Relaxed structures from a DFT study of the aqueous cleavage of the Si-O bond of Si(OPO(OH)2)(OSiH3)2-OSiH3 (a cluster model of SiO2) by H3PO4; 3 further explicit waters

They can include metastable forms and fragments. Learned potentials proposed many of the starting structures.

The reactants' complex (20 H, 14 O, 2 P and 4 Si atoms, singlet), relaxed in B3LYP-D4 in a continuum of water:
40
pbc="F F F"
O 0.294 0.257 -1.97
P -0.06 -1.167 -1.626
O 0.704 -2.185 -2.584
O -1.515 -1.549 -1.697
O 0.463 -1.507 -0.174
Si 1.439 -1.005 1.046
O 1.772 0.554 0.869
Si 2.18 2.093 1.273
O 0.695 -1.327 2.433
Si -0.046 -0.777 3.802
O 2.793 -1.884 0.972
Si 4.061 -2.346 0.021
O -0.566 2.213 -0.526
P -1.832 1.955 0.357
O -3.106 1.824 -0.407
O -1.924 3.236 1.277
O -1.533 0.744 1.289
O -3.077 0.326 -2.489
O -1.253 1.437 -3.908
O -2.71 -1.435 0.745
H 1.667 -2.054 -2.637
H -2.03 -0.144 1.092
H 2.462 2.847 0.033
H 3.395 2.058 2.123
H 1.077 2.731 2.027
H -1.494 -1.064 3.726
H 0.544 -1.503 4.95
H 0.191 0.676 3.956
H 4.501 -3.687 0.466
H 3.625 -2.395 -1.396
H 5.166 -1.371 0.17
H -0.224 1.429 -1.082
H -3.148 0.938 -1.67
H -1.138 3.423 1.821
H -2.454 0.811 -3.146
H -2.514 -0.473 -2.178
H -1.131 1.07 -4.798
H -0.551 1.025 -3.348
H -2.407 -2.148 1.328
H -2.315 -1.627 -0.141

The products' complex (20 H, 14 O, 2 P and 4 Si atoms, singlet), relaxed in B3LYP-D4 in a continuum of water:
40
pbc="F F F"
O 1.221 2.284 -3.372
P 1.057 0.995 -2.676
O -0.15 0.175 -3.236
O 2.352 0.122 -2.72
O 0.762 1.183 -1.123
Si -0.559 1.068 -0.167
O -0.189 1.752 1.227
Si -0.641 2.236 2.745
O -1.834 1.74 -0.867
Si -3.063 1.543 -1.963
O 2.602 -0.318 1.317
Si 3.262 1.174 1.639
O -1.77 -2.468 1.335
P -0.469 -1.848 0.76
O 0.388 -1.433 1.999
O 0.215 -2.761 -0.197
O -0.907 -0.52 0.036
O -3.138 -0.749 2.66
O 2.643 -1.736 -0.944
O -0.29 -2.336 -2.853
H -0.199 -0.842 -3.057
H 2.439 -0.637 -2.05
H -0.376 1.138 3.698
H 0.164 3.426 3.091
H -2.083 2.572 2.736
H -3.278 0.101 -2.211
H -4.277 2.15 -1.374
H -2.702 2.239 -3.217
H 2.575 1.664 2.854
H 4.716 1.039 1.903
H 3.059 2.107 0.509
H -2.347 -1.825 1.889
H 1.28 -0.985 1.798
H 3.328 -2.397 -1.13
H -4.101 -0.862 2.595
H -2.945 -0.763 3.611
H 2.781 -0.796 0.462
H 1.812 -2.232 -0.739
H -1.178 -2.658 -3.071
H -0.161 -2.543 -1.896

The products' complex (20 H, 14 O, 2 P and 4 Si atoms, singlet), relaxed in B3LYP-D4 in a continuum of water:
40
pbc="F F F"
O 1.131 2.268 -3.378
P 1.001 0.985 -2.664
O -0.211 0.145 -3.182
O 2.305 0.127 -2.735
O 0.746 1.186 -1.106
Si -0.545 1.055 -0.112
O -0.142 1.742 1.271
Si -0.566 2.227 2.797
O -1.848 1.711 -0.774
Si -3.125 1.477 -1.805
O 2.656 -0.308 1.316
Si 3.31 1.192 1.614
O -1.698 -2.492 1.402
P -0.408 -1.86 0.817
O 0.459 -1.435 2.044
O 0.277 -2.766 -0.146
O -0.87 -0.536 0.099
O -3.211 -0.769 2.559
O 2.668 -1.713 -0.952
O -0.298 -2.368 -2.795
H -0.237 -0.872 -3.002
H 2.42 -0.624 -2.059
H -0.195 1.167 3.757
H 0.172 3.473 3.092
H -2.027 2.468 2.837
H -3.324 0.028 -2.024
H -4.322 2.069 -1.168
H -2.838 2.162 -3.084
H 2.644 1.687 2.838
H 4.769 1.071 1.85
H 3.077 2.114 0.48
H -2.33 -1.839 1.879
H 1.346 -0.984 1.827
H 3.357 -2.365 -1.154
H -3.393 -0.041 1.942
H -4.086 -1.104 2.817
H 2.82 -0.784 0.458
H 1.848 -2.22 -0.727
H -1.187 -2.704 -2.99
H -0.142 -2.57 -1.84

An intermediate (20 H, 14 O, 2 P and 4 Si atoms, singlet), relaxed in B3LYP-D4 in a continuum of water:
40
pbc="F F F"
O 3.208 -1.702 -0.588
P 2.095 -0.74 -1.037
O 2.752 0.443 -1.766
O 1.121 -1.524 -1.945
O 1.349 -0.214 0.207
Si -0.171 -0.192 0.959
O -0.542 1.058 1.96
Si -1.282 2.53 1.832
O 0.441 -1.169 2.257
Si 0.22 -0.998 3.883
O -1.282 -1.33 0.478
Si -1.446 -2.937 0.861
O -2.033 1.933 -2.375
P -1.622 0.584 -1.698
O -3.036 0.074 -1.195
O -0.964 -0.362 -2.663
O -0.745 0.886 -0.47
O 1.404 2.519 -1.631
O -0.134 2.952 -3.886
O 2.577 -2.76 1.592
H 2.192 1.361 -1.754
H 1.788 -2.225 1.865
H -2.649 2.399 1.278
H -0.485 3.459 0.999
H -1.366 3.065 3.212
H -1.214 -0.839 4.228
H 0.983 0.152 4.425
H 0.729 -2.243 4.51
H -2.534 -3.444 -0.006
H -0.195 -3.674 0.574
H -1.827 -3.115 2.281
H 0.959 2.72 -2.489
H -2.914 -0.603 -0.497
H 0.249 -1.036 -2.277
H 0.675 2.218 -1.052
H -0.268 3.864 -4.192
H -1.345 2.328 -2.995
H 0.075 2.437 -4.683
H 2.248 -3.667 1.481
H 2.988 -2.209 0.316

An intermediate (20 H, 14 O, 2 P and 4 Si atoms, singlet), relaxed in B3LYP-D4 in a continuum of water:
40
pbc="F F F"
O 3.02 -2.431 -0.864
P 2.304 -1.238 -1.377
O 3.293 -0.217 -2.023
O 1.22 -1.651 -2.433
O 1.565 -0.45 -0.242
Si 0.14 -0.097 0.534
O 0.1 1.146 1.598
Si -0.361 2.738 1.598
O 0.793 -1.107 2.022
Si 0.9 -0.505 3.606
O -1.101 -1.173 0.364
Si -1.696 -2.491 1.194
O -1.81 2.159 -2.511
P -1.185 0.793 -2.119
O -2.395 -0.197 -1.86
O -0.286 0.325 -3.223
O -0.452 0.936 -0.767
O 2.142 1.632 -3.379
O -3.682 3.128 -1.043
O 2.184 -3.123 1.565
H 2.864 0.56 -2.543
H 1.367 -1.98 1.82
H 0.422 3.508 0.606
H -0.087 3.241 2.962
H -1.809 2.853 1.308
H -0.435 -0.085 4.066
H 1.891 0.585 3.696
H 1.367 -1.671 4.39
H -2.938 -2.871 0.486
H -0.726 -3.607 1.153
H -1.998 -2.122 2.594
H 2.077 2.469 -2.893
H -2.212 -0.758 -1.071
H 0.646 -0.906 -2.81
H 1.223 1.274 -3.404
H -2.551 2.527 -1.907
H -4.502 2.616 -1.136
H -3.453 3.063 -0.101
H 1.621 -3.911 1.499
H 2.54 -2.965 0.647

An intermediate (20 H, 14 O, 2 P and 4 Si atoms, singlet), relaxed in B3LYP-D4 in a continuum of water:
40
pbc="F F F"
O -1.775 3.64 -1.127
P -1.627 2.186 -1.386
O -0.688 1.823 -2.595
O -3.035 1.581 -1.787
O -1.087 1.437 -0.144
Si -0.643 -0.208 0.299
O -1.244 -0.033 1.814
Si -2.012 1.17 2.658
O -1.536 -0.884 -0.899
Si -2.032 -2.373 -1.427
O -0.104 -1.938 0.886
Si -0.475 -2.593 2.409
O 1.724 1.768 -1.696
P 1.936 1.263 -0.307
O 3.37 0.707 -0.034
O 1.771 2.336 0.805
O 0.983 0.054 0.017
O 1.706 -3.126 -0.373
O 0.34 4.404 0.435
O 3.861 -1.596 -1.173
H 0.296 1.815 -2.332
H -3.033 0.607 -1.839
H -1.131 2.351 2.796
H -2.305 0.604 3.994
H -3.276 1.552 1.989
H -0.882 -3.147 -1.949
H -3.005 -2.122 -2.514
H -2.684 -3.122 -0.328
H 0.099 -3.956 2.352
H -1.938 -2.663 2.57
H 0.17 -1.822 3.488
H 3.913 -1.517 -2.14
H 3.593 -0.169 -0.486
H -0.443 4.211 -0.14
H 0.665 -2.406 0.343
H 2.463 -2.566 -0.672
H 0.842 5.09 -0.031
H 1.177 3.161 0.608
H 1.34 -3.523 -1.179
H 4.705 -1.996 -0.904

A reactant or product on its own (10 H, 10 O, 2 P and 3 Si atoms, singlet), relaxed in B3LYP-D4 in a continuum of water:
25
pbc="F F F"
O 0.018 -0.741 2.806
P 1.165 -0.26 2.004
O 2.012 -1.388 1.313
O 2.173 0.545 2.885
O 0.716 0.713 0.85
Si -0.26 0.767 -0.477
O 0.601 0.473 -1.787
Si 1.399 -0.596 -2.772
O -0.97 2.188 -0.535
Si -1.33 3.656 0.147
O -1.423 -0.391 -0.286
P -1.318 -1.942 0.028
O 0.066 -2.412 -0.225
O -2.455 -2.643 -0.784
O -1.842 -2.121 1.488
H 1.451 -1.934 0.692
H 2.946 0.935 2.436
H 0.437 -1.592 -3.291
H 1.968 0.195 -3.885
H 2.478 -1.259 -2.009
H -2.79 3.712 0.375
H -0.597 3.784 1.426
H -0.912 4.712 -0.801
H -2.298 -2.74 -1.741
H -1.237 -1.661 2.144
